Relaxed structures: amorphous SiO2/HfO2 with an oxide layer of 50% B and 50% Na

Each slab has the added oxide between SiO2 below and HfO2 above. Learned potentials melted, quenched and relaxed it. DFT then relaxed only its middle, for up to 12 steps.

A slab (B4Hf24Na4O104Si24), relaxed in r2SCAN:
160
Lattice="10.5 0 0 0 10.5 0 0 0 28" pbc="T T F"
O 8.869 8.301 5.05
O 10.175 5.834 5.172
O 0.759 0.532 5.308
O 6.502 7.397 5.298
O 6.655 10.052 5.3
O 6.299 2.237 5.437
O 0.396 3.266 5.353
O 8.28 4 5.452
O 0.887 8.255 5.612
Si 10.03 7.358 5.738
Si 7.415 8.677 5.695
Si 9.808 4.388 5.846
O 5.803 4.938 5.849
Si 6.811 3.659 6.043
Si 0.844 1.93 6.158
Si 6.358 0.833 6.282
Si 0.954 9.727 6.293
Si 6.037 6.415 6.493
O 2.39 1.992 6.721
O 4.859 0.7 6.998
O 2.43 9.941 6.961
O 4.779 7.23 7.135
O 7.738 0.859 7.18
O 9.678 7.114 7.301
O 7.6 8.695 7.337
O 10.159 9.803 7.315
Si 3.263 0.778 7.432
O 10.222 1.77 7.358
O 9.866 4.404 7.461
O 6.827 3.411 7.64
O 7.197 6.24 7.651
Si 9.21 0.554 7.827
Si 8.287 7.394 8.07
O 2.878 5.903 8.202
O 4.265 3.652 8.459
Si 3.914 7.117 8.478
O 1.643 3.686 8.636
Si 0.086 4.065 8.849
O 3.072 0.92 9.033
Si 5.842 3.386 8.954
Si 2.987 4.484 8.957
O 3.011 8.348 9.037
O 8.975 0.267 9.399
O 8.55 7.627 9.6
O 5.84 1.956 9.69
O 9.95 2.827 9.675
O 4.856 6.679 9.733
O 0.071 5.311 9.91
O 6.382 4.419 10.112
O 0.684 8.03 10.345
O 3.171 4.831 10.545
Si 2.259 8.38 10.487
Si 2.783 0.867 10.614
Si 9.618 7.892 10.769
Si 8.59 0.191 10.984
O 1.579 1.886 11.064
Si 0.017 2.406 11.139
Si 4.066 6.1 11.053
O 2.323 9.875 11.096
O 7.025 0.453 11.234
Si 5.761 1.495 11.288
O 4.18 1.042 11.418
Si 10.459 5.334 11.541
O 3.135 7.395 11.488
O 9.071 9.218 11.516
O 9.558 1.261 11.733
Si 6.318 4.413 11.768
O 9.467 6.631 11.77
O 10.283 3.764 12.007
O 5.129 5.548 12.144
O 5.877 2.877 12.158
O 1.256 5.74 12.428
O 7.639 4.783 12.566
Na 3.725 9.657 13.341
O 5.639 0.301 13.454
B 0.933 5.578 13.773
Na 9.078 8.267 13.935
O 7.99 10.429 13.852
B 6.64 10.091 14.007
O 10.136 5.663 14.189
Hf 8.433 4.449 14.454
O 1.997 5.328 14.608
Na 5.225 2.134 14.693
O 9.151 2.721 14.718
O 0.212 9.874 14.672
O 6.407 8.969 14.837
O 6.609 3.991 15.017
Na 4.567 6.354 15.033
O 2.468 8.963 15.034
Hf 9.293 0.734 15.186
B 1.309 9.536 15.441
B 1.703 5.532 15.942
O 2.132 6.665 16.547
O 0.099 1.53 16.575
O 8.466 4.948 16.603
O 8.103 10.415 16.578
O 0.971 4.673 16.712
O 4.738 4.947 16.784
O 1.273 9.737 16.827
O 4.495 10.155 16.85
Hf 6.354 9.121 16.876
Hf 6.408 3.873 17.01
O 4.837 7.64 17.043
O 5.427 2.2 17.195
Hf 3.055 8.678 17.197
Hf 9.898 3.341 17.34
O 8.028 2.562 17.518
O 7.392 7.623 17.576
O 2.683 1.928 18.102
O 10.166 7.193 18.192
Hf 1.093 0.74 18.328
Hf 4.375 1.01 18.352
Hf 4.491 6.03 18.396
Hf 1.274 6.055 18.442
Hf 8.491 6.239 18.359
Hf 8.39 0.772 18.465
O 6.507 10.264 18.735
O 6.475 5.022 18.782
O 2.871 7.379 18.752
O 10.104 2.102 18.892
O 9.999 4.724 18.88
O 2.952 4.826 18.913
O 2.887 9.986 18.857
O 9.903 10.048 18.887
O 1.2 0.736 20.509
O 4.704 0.731 20.509
O 8.209 0.735 20.513
O 1.204 5.987 20.521
O 4.706 5.982 20.518
O 8.212 5.984 20.517
O 1.208 3.459 20.717
O 4.704 3.455 20.707
O 8.209 3.458 20.712
O 1.208 8.707 20.709
O 4.709 8.704 20.703
O 8.212 8.707 20.707
Hf 2.957 4.573 21.005
Hf 6.456 4.573 20.998
Hf 9.958 4.576 21.005
Hf 2.959 9.822 20.989
Hf 6.46 9.822 20.992
Hf 9.96 9.826 20.995
Hf 1.206 1.984 22.099
Hf 4.705 1.984 22.094
Hf 8.207 1.987 22.099
Hf 1.209 7.24 22.104
Hf 4.71 7.238 22.099
Hf 8.211 7.238 22.1
O 2.954 0.691 22.46
O 6.456 0.691 22.465
O 9.956 0.694 22.47
O 2.958 3.133 22.532
O 6.453 3.133 22.522
O 9.956 3.135 22.531
O 2.959 5.945 22.475
O 6.462 5.942 22.47
O 9.958 5.946 22.479
O 2.962 8.387 22.522
O 6.46 8.385 22.52
O 9.96 8.389 22.527

A slab (B4Hf24Na4O104Si24), relaxed in r2SCAN:
160
Lattice="10.5 0 0 0 10.5 0 0 0 28" pbc="T T F"
O 4.819 0.511 5.123
O 2.461 5.691 5.287
O 5.513 8.206 5.275
O 7.657 6.452 5.428
O 1.726 8.403 5.39
O 7.354 10.024 5.391
O 10.147 10.12 5.364
O 2.208 0.648 5.451
O 3.628 3.132 5.478
O 5.112 5.533 5.464
O 10.402 6.494 5.657
Si 5.764 9.775 5.719
Si 3.611 1.467 5.8
Si 3.704 4.766 5.89
Si 6.106 6.777 5.867
Si 1.471 6.856 5.925
Si 1.202 9.896 5.87
Si 8.765 9.824 6.208
Si 8.962 6.721 6.399
O 8.879 8.307 6.804
O 5.441 9.821 7.326
O 8.666 0.412 7.398
O 3.866 1.414 7.4
O 8.414 3.063 7.545
O 3.632 4.993 7.511
O 1.766 6.825 7.534
O 6.324 6.992 7.473
O 1.096 9.805 7.474
O 8.94 5.704 7.679
Si 5.03 0.634 8.217
Si 7.987 1.631 8.194
O 6.371 1.542 8.267
Si 3.048 6.274 8.355
Si 8.961 4.293 8.475
O 4.09 7.516 8.553
O 0.04 3.918 8.836
O 0.931 1.398 8.897
Si 5.679 7.429 8.873
Si 0.96 10.27 9.018
O 2.348 9.514 9.468
O 6.414 8.666 9.635
O 4.501 0.398 9.714
O 8.605 1.54 9.664
Si 0.95 2.799 9.673
O 7.933 4.338 9.757
O 2.576 3.024 9.886
O 2.565 5.957 9.893
O 5.822 6.18 9.909
O 10.366 9.687 9.995
Na 0.653 7.561 10.064
O 5.371 3.375 10.419
Si 3.342 10.1 10.564
Si 6.909 3.778 10.916
O 0.042 2.77 11.041
Si 3.827 3.125 10.97
Si 9.149 1.918 11.125
O 8.598 8.636 11.153
Si 7.014 8.87 11.16
O 2.343 0.522 11.499
Si 2.91 5.827 11.504
Si 5.808 6.234 11.529
O 3.964 8.975 11.482
O 7.801 2.673 11.744
O 3.183 4.304 11.883
O 9.524 0.646 11.972
O 6.598 4.931 12.024
O 4.296 6.477 12.021
O 6.506 7.574 12.046
Si 9.712 9.526 11.96
O 4.024 1.963 12.072
O 6.418 10.02 12.095
O 1.678 6.499 12.275
O 0.643 8.771 12.306
B 2.873 1.292 12.502
Hf 4.951 8.895 13.227
Si 1.438 7.764 13.312
O 9.038 9.34 13.515
Na 6.702 1.369 13.592
O 2.417 1.38 13.753
O 2.887 8.267 13.921
O 4.84 10.42 14.416
O 5.61 7.543 14.499
O 8.975 0.997 14.571
B 9.322 10.144 14.572
O 0.733 7.328 14.698
O 4.956 2.687 15.104
O 9.836 3.224 15.099
Hf 3.628 1.203 15.339
B 9.521 1.969 15.391
O 10.031 9.616 15.606
Hf 2.612 7.91 16.012
O 2.855 5.825 16.194
O 2.617 10.008 16.184
Hf 6.152 7.204 16.296
Hf 9.734 7.431 16.271
O 5.231 5.281 16.391
O 7.839 6 16.419
O 7.715 8.558 16.416
O 1.887 2.096 16.509
B 3.87 5.076 16.631
O 9.93 1.598 16.715
O 7.315 2.079 16.736
O 10.377 5.601 16.723
Hf 5.672 3.143 16.883
Hf 0.307 3.714 16.894
O 4.346 7.908 17.072
Hf 0.795 10.434 17.074
O 1.008 8.291 17.182
O 4.448 1.513 17.397
O 3.765 4.035 17.568
O 9.257 3.64 18.183
Hf 8.412 1.674 18.27
Hf 2.784 2.29 18.314
Hf 8.281 5.45 18.27
O 9.291 7.366 18.298
O 9.488 10.349 18.315
Hf 8.004 8.975 18.357
Na 4.22 9.753 18.45
O 1.385 3.671 18.702
O 6.696 4.052 18.659
O 6.701 7.263 18.703
O 6.925 0.243 18.788
O 1.732 0.52 18.75
Na 4.354 6.154 18.773
O 2.793 2.077 20.391
O 8.045 2.077 20.409
O 2.788 5.575 20.391
O 8.041 5.581 20.408
O 2.794 9.09 20.392
O 8.049 9.087 20.41
O 0.263 2.077 20.596
O 5.519 2.079 20.601
O 0.26 5.576 20.592
O 5.515 5.581 20.595
O 0.266 9.079 20.597
O 5.521 9.082 20.601
Hf 1.38 0.329 20.878
Hf 6.635 0.33 20.895
Hf 1.377 3.827 20.875
Hf 6.631 3.83 20.891
Hf 1.375 7.328 20.874
Hf 6.63 7.33 20.892
Hf 4.04 2.078 21.982
Hf 9.297 2.075 21.992
Hf 4.039 5.578 21.98
Hf 9.295 5.575 21.991
Hf 4.043 9.082 21.98
Hf 9.3 9.077 21.992
O 2.746 3.83 22.348
O 2.746 7.331 22.343
O 2.749 0.334 22.353
O 5.189 0.329 22.414
O 8.004 0.329 22.371
O 10.447 0.326 22.412
O 5.185 3.832 22.409
O 7.999 3.828 22.365
O 10.442 3.826 22.41
O 5.185 7.329 22.411
O 8 7.33 22.365
O 10.443 7.323 22.407

A slab (B4Hf24Na4O104Si24), relaxed in r2SCAN:
160
Lattice="10.5 0 0 0 10.5 0 0 0 28" pbc="T T F"
O 3.032 5.545 5.148
O 3.666 2.724 5.224
O 1.016 7.548 5.182
O 8.821 7.913 5.449
O 10.329 9.98 5.373
O 4.324 0.111 5.609
O 6.169 8.656 5.573
O 1.853 0.997 5.756
O 6.963 6.157 5.813
Si 2.386 6.914 5.83
O 3.54 8.05 5.81
O 9.912 2.078 5.869
Si 3.625 4.202 5.914
Si 10.304 8.427 5.851
Si 3.38 1.358 6.076
Si 7.364 7.682 6.116
Si 0.332 0.782 6.191
Si 4.714 9.126 6.154
O 7.902 3.769 6.301
O 5.187 4.408 6.282
O 10.488 4.592 6.593
Si 9.413 3.357 6.737
Si 6.7 4.818 6.659
O 2.556 3.998 7.137
O 1.871 6.428 7.313
Si 1.29 4.928 7.549
O 10.494 8.426 7.481
O 3.558 1.579 7.683
O 7.48 7.823 7.716
O 0.295 0.471 7.795
O 4.841 9.188 7.755
O 9.469 2.91 8.297
O 6.757 5.049 8.27
Si 10.331 9.633 8.57
O 4.723 3.605 8.897
O 8.771 9.796 8.915
Si 4.071 2.12 9.126
O 0.853 4.652 9.077
Si 7.774 8.54 9.125
Si 5.055 9.738 9.268
O 5.042 0.852 9.5
Si 5.829 4.593 9.505
Si 10.225 3.537 9.579
O 6.469 9.172 9.781
O 0.687 9.295 9.89
O 8.463 7.466 10.119
O 5.145 5.846 10.249
Na 1.862 6.651 10.186
O 3.962 8.985 10.188
O 2.986 2.368 10.314
O 0.394 2.353 10.411
O 9.211 4.379 10.491
O 6.619 3.714 10.594
Si 1.726 1.899 11.238
O 1.864 0.333 11.395
Si 1.076 9.347 11.544
Si 9.108 7.517 11.601
O 0.23 7.636 11.625
O 2.984 5.576 11.829
Si 4.514 5.895 11.788
Si 4.062 8.803 11.813
Si 9.064 4.602 12.078
O 2.464 8.595 12.147
Si 6.358 3.556 12.188
O 4.819 7.439 12.284
O 5.036 10.003 12.342
O 5.605 2.14 12.352
O 8.643 6.139 12.364
O 8.527 8.729 12.495
O 0.029 4.381 12.725
O 5.512 4.873 12.677
O 1.488 2.496 12.765
O 7.897 3.702 12.767
O 0.073 9.888 12.768
Si 5.496 0.786 13.24
Na 1.528 6.471 13.274
B 0.432 3.195 13.365
B 9.539 9.159 13.362
O 6.936 0.623 14.039
O 4.275 0.829 14.297
Na 7.345 5.766 14.426
Na 1.126 0.56 14.498
O 10.282 2.819 14.463
O 9.593 8.775 14.628
B 7.241 1.671 14.917
O 6.432 2.77 14.856
O 2.968 9.495 15.023
B 4.035 10.291 15.166
O 8.209 1.631 15.919
O 7.703 7.109 16.305
O 0.908 7.216 16.298
O 4.887 10.095 16.265
O 1.114 1.939 16.462
Hf 9.759 3.159 16.49
O 7.938 4.335 16.458
O 0.94 4.466 16.465
O 4.342 4.634 16.51
O 4.384 7.496 16.527
O 4.268 2.133 16.581
Hf 9.612 8.49 16.633
O 7.861 9.624 16.618
O 0.798 9.74 16.585
Hf 5.955 3.35 16.729
Hf 2.467 8.427 16.74
Hf 6.197 8.419 16.923
Hf 2.623 3.22 16.996
Hf 7.919 5.785 17.945
Hf 0.828 5.866 17.946
Hf 0.903 0.639 18.021
Hf 7.975 0.591 17.956
Hf 4.454 0.706 18.032
O 6.294 1.796 18.014
O 9.631 1.802 18.025
Hf 4.364 6 18.021
O 9.598 7.016 18.084
O 2.568 7.005 18.245
O 6.172 7.029 18.346
O 2.774 9.768 18.299
O 2.656 1.792 18.446
O 6.148 4.537 18.428
O 9.668 4.486 18.377
O 2.636 4.532 18.5
O 6.093 9.773 18.484
O 9.64 9.77 18.457
O 0.903 0.413 20.116
O 4.41 0.415 20.111
O 7.913 0.409 20.12
O 0.899 5.661 20.117
O 4.408 5.66 20.113
O 7.904 5.66 20.116
O 0.903 3.136 20.305
O 4.406 3.139 20.306
O 7.904 3.132 20.306
O 0.907 8.389 20.308
O 4.411 8.39 20.296
O 7.913 8.385 20.308
Hf 2.654 4.256 20.598
Hf 6.157 4.257 20.6
Hf 9.652 4.255 20.598
Hf 2.66 9.508 20.594
Hf 6.164 9.508 20.595
Hf 9.66 9.508 20.606
Hf 0.905 1.672 21.697
Hf 4.407 1.673 21.695
Hf 7.906 1.671 21.701
Hf 0.904 6.922 21.697
Hf 4.407 6.925 21.69
Hf 7.906 6.92 21.698
O 2.662 0.384 22.062
O 6.158 0.384 22.064
O 9.661 0.383 22.077
O 2.655 2.825 22.125
O 6.155 2.825 22.13
O 9.654 2.824 22.126
O 2.655 5.636 22.062
O 6.157 5.634 22.069
O 9.654 5.631 22.069
O 2.66 8.075 22.119
O 6.155 8.076 22.12
O 9.657 8.073 22.133

A slab (B4Hf24Na4O104Si24), relaxed in r2SCAN:
160
Lattice="10.5 0 0 0 10.5 0 0 0 28" pbc="T T F"
O 9.397 2.346 5.065
O 0.727 4.237 5.098
O 8.346 4.826 5.072
O 1.41 1.772 5.535
Si 9.644 3.925 5.467
O 10.32 10.194 5.556
O 3.377 3.662 5.742
O 6.551 6.678 5.678
Si 10.37 1.303 5.851
Si 1.814 3.294 5.945
O 2.364 9.515 6.06
Si 7.235 5.285 6.188
O 6.019 4.172 6.333
O 4.699 8.564 6.284
Si 0.819 9.331 6.511
O 4.219 6.012 6.603
Si 4.443 4.417 6.726
Si 5.361 7.169 6.67
O 0.429 7.787 6.839
O 9.6 4.135 7.054
Si 3.451 9.07 7.188
O 9.992 1.498 7.432
O 1.483 3.366 7.543
O 7.773 5.666 7.698
O 2.749 7.837 8.026
O 0.869 9.965 8.011
Si 0.24 4.218 8.172
Si 1.226 7.245 8.187
O 5.928 7.349 8.198
O 4.053 10.207 8.191
O 4.112 3.984 8.251
O 0.948 5.666 8.284
Si 10.428 0.563 8.686
Si 7.236 6.656 8.888
O 9.129 10.254 9.177
O 8.232 7.851 9.319
O 9.892 3.783 9.476
O 0.601 7.879 9.507
Si 4.213 0.307 9.717
Si 3.471 4.268 9.696
O 5.693 1.027 9.936
O 0.652 1.235 9.885
O 2.024 3.614 10.028
O 3.034 1.31 10.079
O 3.216 5.84 10.125
Si 8.603 9.145 10.196
O 7.039 5.883 10.33
O 8.217 1.95 10.607
Si 1.689 2.164 10.774
O 4.185 9.564 10.777
Si 9.399 3.088 10.861
O 4.455 3.697 10.886
Si 6.961 0.953 10.953
O 7.413 9.878 10.996
Si 0.652 8.104 11.069
O 9.692 8.749 11.379
Si 2.698 6.213 11.628
O 1.677 9.231 11.611
O 0.224 2.631 11.668
O 8.626 4.237 11.719
O 1.121 6.675 11.712
Si 7.612 5.467 11.796
Si 3.29 9.102 12.034
O 2.573 2.321 12.249
O 3.543 7.465 12.2
Si 3.635 3.524 12.276
O 6.572 1.258 12.516
O 2.93 4.955 12.627
O 8.399 6.671 12.617
O 6.351 5.088 12.752
Na 10.36 10.046 13.339
O 4.653 3.202 13.522
O 3.465 9.734 13.455
B 9.144 6.67 13.759
Si 5.76 4.327 14.028
Na 3.156 1.268 14.075
O 9.76 7.795 14.24
Hf 6.603 1.435 14.427
O 9.163 5.501 14.541
Na 3.185 7.8 14.533
O 10.006 3.297 14.558
O 0.867 1.333 14.799
O 6.796 3.384 14.854
O 5.017 5.369 15.003
O 8.226 0.574 15.173
B 10.487 2.238 15.24
B 9.864 4.515 15.153
O 1.239 6.787 15.185
O 5.046 0.598 15.299
B 0.257 7.824 15.314
O 0.787 9.182 15.5
O 10.326 4.641 16.463
Hf 1.213 0.303 16.562
O 10.102 2.007 16.627
Na 8.298 5.91 16.686
O 10.084 7.415 16.722
O 2.93 1.859 16.797
O 2.87 4.654 16.892
Hf 4.684 5.759 16.87
O 6.348 6.896 16.86
O 3.216 7.19 16.865
Hf 1.356 6.015 17.013
Hf 8.443 0.617 17.134
O 6.583 1.542 17.144
Hf 4.564 0.656 17.186
O 2.79 9.943 17.424
O 7.962 9.326 17.802
O 10.29 10.206 17.837
O 5.103 4.228 18.08
O 8.23 4.182 18.178
O 5.076 9.441 18.201
Hf 2.874 3.18 18.335
Hf 10.086 3.32 18.375
Hf 6.543 8.028 18.407
Hf 9.825 8.344 18.413
Hf 6.652 3.057 18.478
Hf 3.263 8.34 18.468
O 1.141 4.524 18.663
O 1.25 1.947 18.85
O 1.302 7.399 18.756
O 4.652 1.849 18.9
O 8.451 1.754 18.903
O 4.752 6.962 18.954
O 8.316 7.078 18.967
O 3.038 3.017 20.545
O 6.538 3.018 20.546
O 10.032 3.02 20.547
O 3.037 8.268 20.557
O 6.539 8.27 20.558
O 10.03 8.272 20.559
O 3.039 0.49 20.742
O 6.54 0.49 20.746
O 10.039 0.492 20.746
O 3.04 5.743 20.749
O 6.542 5.743 20.75
O 10.04 5.745 20.753
Hf 1.289 1.606 21.028
Hf 4.791 1.605 21.028
Hf 8.289 1.608 21.031
Hf 1.29 6.858 21.042
Hf 4.792 6.857 21.042
Hf 8.289 6.861 21.046
Hf 3.04 4.268 22.131
Hf 6.541 4.267 22.134
Hf 10.04 4.269 22.134
Hf 3.04 9.523 22.137
Hf 6.54 9.523 22.14
Hf 10.038 9.525 22.141
O 1.289 2.975 22.499
O 4.789 2.974 22.5
O 8.288 2.975 22.506
O 1.287 8.229 22.512
O 4.789 8.228 22.514
O 8.287 8.229 22.52
O 1.291 0.17 22.559
O 4.788 0.17 22.56
O 8.29 0.172 22.562
O 1.293 5.415 22.565
O 4.79 5.414 22.564
O 8.291 5.416 22.566

A slab (B4Hf24Na4O104Si24), relaxed in r2SCAN:
160
Lattice="10.5 0 0 0 10.5 0 0 0 29" pbc="T T F"
O 9.19 0.723 5.484
O 6.332 1.3 5.464
O 3.861 0.31 5.627
O 1.359 10.039 5.71
O 3.289 8.157 5.891
O 3.444 5.372 6.043
Si 7.74 1.018 6.238
Si 4.929 1.329 6.317
Si 2.856 9.693 6.273
Si 10.483 0.13 6.356
O 4.402 2.863 6.398
Si 3.821 6.833 6.67
O 5.456 6.79 6.687
O 1.947 3.514 7.043
Si 3.469 4.04 6.993
O 7.414 4.981 6.957
O 7.447 10.14 7.02
O 8.003 7.577 7.053
O 0.426 1.409 7.226
O 7.867 2.301 7.225
O 9.841 3.925 7.191
O 9.927 9.384 7.229
Si 6.879 6.454 7.382
Si 0.567 2.962 7.617
Si 8.284 3.799 7.652
Si 8.409 9.022 7.658
O 5.157 0.792 7.851
O 3.045 9.826 7.903
O 3.082 6.84 8.148
O 3.98 4.497 8.498
O 5.314 8.679 8.671
Si 4.472 10.071 8.677
O 6.716 6.516 9.001
O 0.556 2.949 9.235
O 8.104 3.951 9.244
O 8.279 9.181 9.25
Si 3.308 5.759 9.295
O 1.827 5.213 9.767
Si 5.715 7.503 9.791
O 4.394 6.609 10.234
O 4.236 10.48 10.197
Si 0.737 4.104 10.424
Si 8.21 3.72 10.81
Si 8.215 8.737 10.811
O 9.713 4.432 11.013
O 6.703 8.071 10.982
O 9.545 7.84 11.204
O 8.37 2.176 11.283
O 6.701 4.14 11.384
O 4.709 2.166 11.515
Si 3.973 0.705 11.601
O 2.36 0.979 11.759
O 1.555 3.908 11.846
O 8.206 10.066 11.753
O 1.523 6.588 11.894
O 4.016 4.69 12.016
Si 5.282 3.607 12.069
Si 0.373 7.727 12.208
O 1.098 9.192 12.204
Si 8.674 0.996 12.332
Si 2.403 5.228 12.401
O 10.275 0.965 12.6
Si 1.226 0.235 12.654
O 4.438 10.199 12.769
O 5.685 3.222 13.597
O 7.776 1.31 13.709
O 10.263 7.467 13.678
O 4.276 7.959 13.748
B 4.774 9.21 13.719
O 2.469 5.348 13.971
Na 2.74 2.882 14.108
O 1.806 0.512 14.167
Si 7.023 2.762 14.446
O 8.09 3.862 14.639
O 5.664 9.627 14.688
O 8.77 9.328 14.936
Hf 4.051 6.414 15.118
Si 10.018 8.303 15.055
O 0.827 9.219 15.333
B 1.707 10.237 15.309
Hf 7.221 10.444 15.437
O 6.449 1.885 15.715
O 4.011 4.432 15.736
Na 0.981 5.291 15.915
O 3.346 2.22 16.133
Na 7.841 5.487 16.076
O 5.681 6.697 16.25
O 2.634 7.108 16.151
O 9.79 7.161 16.17
O 2.515 10.497 16.378
B 4.007 3.394 16.547
B 3.415 0.982 16.74
O 7.4 0.179 17.402
O 0.737 3.545 17.487
O 4.394 0.737 17.642
Na 9.633 1.98 17.726
O 4.663 3.384 17.768
O 7.681 3.121 17.889
O 7.763 8.067 18.013
O 4.3 8.673 17.995
Hf 6.166 1.841 18.061
Hf 2.506 7.586 18.091
O 0.783 8.782 18.053
Hf 5.783 7.228 18.204
Hf 9.751 7.316 18.222
O 1.057 6.219 18.493
O 9.137 5.481 18.645
O 3.903 6.145 18.591
O 9.508 0.278 19.234
Hf 0.706 4.313 19.165
O 6.286 5.542 19.197
Hf 7.783 9.676 19.34
O 2.449 0.454 19.422
O 6.102 0.421 19.533
Hf 7.845 4.227 19.493
Hf 4.412 4.478 19.531
Hf 4.208 9.995 19.537
Hf 0.775 9.967 19.702
O 2.576 3.739 19.85
O 6.001 3.063 19.887
O 9.601 3.236 19.935
O 6.024 8.421 19.918
O 9.517 8.354 19.95
O 2.584 8.482 19.968
O 0.805 1.373 21.522
O 4.302 1.374 21.523
O 7.804 1.373 21.523
O 0.806 6.624 21.526
O 4.303 6.623 21.527
O 7.801 6.625 21.527
O 0.803 3.895 21.715
O 4.303 3.895 21.719
O 7.804 3.895 21.717
O 0.803 9.145 21.717
O 4.306 9.147 21.716
O 7.802 9.145 21.72
Hf 2.552 2.777 22.007
Hf 6.053 2.778 22.008
Hf 9.553 2.777 22.007
Hf 2.554 8.027 22.01
Hf 6.052 8.026 22.013
Hf 9.553 8.027 22.011
Hf 0.804 0.112 23.103
Hf 4.305 0.112 23.105
Hf 7.804 0.111 23.106
Hf 0.804 5.361 23.105
Hf 4.303 5.361 23.108
Hf 7.803 5.361 23.106
O 2.552 1.401 23.48
O 6.054 1.395 23.475
O 9.553 1.397 23.476
O 2.55 4.21 23.534
O 6.054 4.206 23.537
O 9.554 4.208 23.535
O 6.05 6.646 23.482
O 9.553 6.648 23.48
O 2.553 6.652 23.483
O 2.555 9.461 23.533
O 6.052 9.455 23.541
O 9.554 9.457 23.538

A slab (B4Hf24Na4O104Si24), relaxed in r2SCAN:
160
Lattice="10.5 0 0 0 10.5 0 0 0 28" pbc="T T F"
O 3.067 4.83 5.035
O 4.667 7.1 5.103
O 5.625 4.54 5.155
O 2.52 8.545 5.23
O 5.421 1.825 5.416
O 1.335 2.779 5.445
Si 4.436 5.567 5.549
O 4.965 9.688 5.548
O 0.708 10.421 5.488
O 0.04 7.7 5.565
O 9.241 5.176 5.676
Si 4.02 8.399 5.84
O 3.071 0.876 5.936
O 7.597 3.036 5.914
Si 1.106 8.886 5.948
Si 5.995 3.208 6.02
Si 1.522 1.25 6.05
Si 2.011 4.146 6.077
Si 4.64 0.647 6.182
Si 10.241 6.297 6.343
O 1.077 5.396 6.531
Si 8.636 4.002 6.645
O 4.352 5.691 7.17
O 9.753 3.099 7.386
O 2.792 3.655 7.43
O 5.402 3.393 7.544
O 3.855 8.33 7.469
O 1.115 1.322 7.595
O 1.316 8.785 7.574
O 5.012 0.699 7.766
O 7.817 4.798 7.801
O 9.558 6.74 7.762
Si 4.153 4.334 8.029
Si 10.461 2.067 8.404
Si 2.661 8.774 8.492
Si 8.626 5.834 8.731
O 2.907 10.31 8.896
O 9.577 0.85 9.06
Si 4.4 0.343 9.203
O 4.161 4.643 9.593
O 7.634 6.732 9.646
O 0.598 2.855 9.696
O 2.442 8.021 9.889
O 5.199 9.697 10.002
O 9.21 5.075 10.069
O 5.024 7.152 10.107
O 4.178 1.518 10.297
Si 9.79 0.094 10.485
O 0.365 9.367 10.569
Si 4.847 5.645 10.678
O 8.441 9.848 10.903
Si 5.239 8.454 11.022
O 6.312 5.171 11.118
Si 7.922 5.737 11.059
Si 1.796 8.891 11.13
Si 0.658 2.553 11.296
Si 3.316 1.17 11.636
O 10.249 1.227 11.558
Na 0.249 5.969 11.648
O 2.555 10.233 11.607
O 2.176 2.276 11.803
O 3.714 5.77 11.877
O 8.645 7.185 11.93
O 6.526 8.617 11.933
Si 8.1 8.717 12.002
O 0.263 3.794 12.225
O 4.149 8.334 12.234
O 1.731 7.704 12.275
O 8.311 4.89 12.431
Si 3.234 7.09 12.71
O 4.294 1.196 12.904
O 8.593 9.33 13.443
B 0.2 4.024 13.612
O 0.476 5.331 13.979
Hf 8.161 5.943 14.061
O 6.406 6.785 14.132
B 4.748 1.213 14.184
O 3.249 6.764 14.283
O 10.428 3.047 14.493
B 9.085 8.816 14.627
O 5.288 0.09 14.741
O 4.705 2.343 14.932
O 2.87 3.894 14.949
O 9.199 7.49 14.925
Na 7.733 0.535 14.965
Na 1.793 1.835 14.974
B 4.181 3.655 14.958
O 5.189 4.56 15.147
O 8.272 4.526 15.348
Hf 1.801 5.68 15.56
Hf 5.074 6.695 15.591
O 9.432 9.658 15.631
O 7.818 2.212 16.337
O 4.61 8.55 16.297
Si 5.132 10.076 16.323
O 1.074 7.306 16.419
Hf 9.645 3.112 16.466
O 0.352 1.471 16.601
Hf 6.677 3.801 16.552
O 0.539 4.697 16.793
O 3.538 5.874 16.849
O 6.512 6.093 16.848
O 6.617 10.13 16.948
Hf 9.975 8.275 17.019
O 4.079 0.579 17.057
O 5.137 3.409 17.921
O 8.02 4.313 17.911
Na 2.601 8.277 18.022
O 0.557 9.492 17.971
O 8.199 8.178 18.208
Hf 0.469 0.955 18.476
O 10.265 2.941 18.547
Hf 7.576 6.103 18.603
Hf 4.067 1.766 18.661
O 2.672 3.464 18.688
Hf 3.952 5.026 18.664
Hf 0.672 4.672 18.848
Hf 7.436 10.085 18.786
O 9.052 0.589 19.138
O 2.334 0.902 19.247
O 9.588 5.998 19.181
O 5.802 0.786 19.277
O 2.253 6.019 19.253
O 5.689 6.027 19.315
O 0.539 4.692 20.919
O 4.037 4.69 20.92
O 7.536 4.691 20.918
O 0.538 9.942 20.917
O 4.037 9.94 20.918
O 7.538 9.941 20.915
O 0.539 1.969 21.112
O 4.039 1.968 21.112
O 7.538 1.968 21.111
O 0.539 7.218 21.112
O 4.038 7.217 21.115
O 7.539 7.217 21.111
Hf 2.288 0.855 21.402
Hf 5.788 0.855 21.401
Hf 9.289 0.855 21.4
Hf 2.287 6.104 21.404
Hf 5.788 6.104 21.403
Hf 9.289 6.104 21.403
Hf 0.539 3.44 22.501
Hf 4.039 3.439 22.503
Hf 7.538 3.44 22.502
Hf 0.539 8.691 22.502
Hf 4.039 8.69 22.503
Hf 7.539 8.69 22.499
O 2.289 2.293 22.926
O 5.788 2.294 22.926
O 9.288 2.293 22.925
O 2.285 4.735 22.878
O 5.788 4.736 22.878
O 9.288 4.733 22.875
O 2.288 7.544 22.928
O 5.79 7.545 22.925
O 9.289 7.543 22.927
O 2.286 9.985 22.876
O 5.789 9.986 22.875
O 9.287 9.984 22.873
